Relaxed point defects in Ta4C3N (Pm-3m)

Each is one defect in a periodic cell, named by the atoms that it adds and removes. Nearby atoms may have rearranged, and its site needn't be the most stable one. Unless it was free, the lattice is the bulk crystal's, which may come from another functional.

One interstitial H atom (C12HN4Ta16), relaxed in PBEsol with the lattice free:
33
Lattice="4.4411 4.4585 -4.4313 -4.4411 4.4313 -4.4585 -4.4138 4.4172 4.4172" pbc="T T T"
Ta 0.003 6.677 -6.663
N -2.221 6.664 -6.647
Ta -2.22 8.898 -6.62
Ta -2.189 6.678 -4.495
Ta -4.427 8.865 -4.464
C -2.211 8.894 -4.475
C -4.429 11.109 -4.459
Ta -4.288 4.494 -4.397
C -2.191 4.458 -4.434
Ta -0.05 4.456 -4.435
C 2.213 4.472 -4.419
C -4.425 6.667 -4.445
C 0.016 6.669 -4.438
Ta -2.25 8.983 -2.367
N -2.221 2.245 -2.228
Ta 0.003 2.228 -2.215
C -4.425 4.446 -2.224
Ta -2.189 4.396 -2.213
C 0.016 4.453 -2.223
N -6.638 6.649 -2.242
Ta -4.451 6.663 -2.228
N -2.208 6.672 -2.22
Ta 0.055 6.673 -2.219
Ta -6.615 8.86 -2.25
C -4.419 8.877 -2.244
H -1.542 8.219 -0.672
Ta -2.22 2.272 0.007
Ta -4.427 4.428 -0.027
C -2.211 4.416 0.003
Ta -6.615 6.642 -0.032
C -4.419 6.648 -0.015
Ta -2.25 6.524 0.092
C -4.429 4.432 2.218
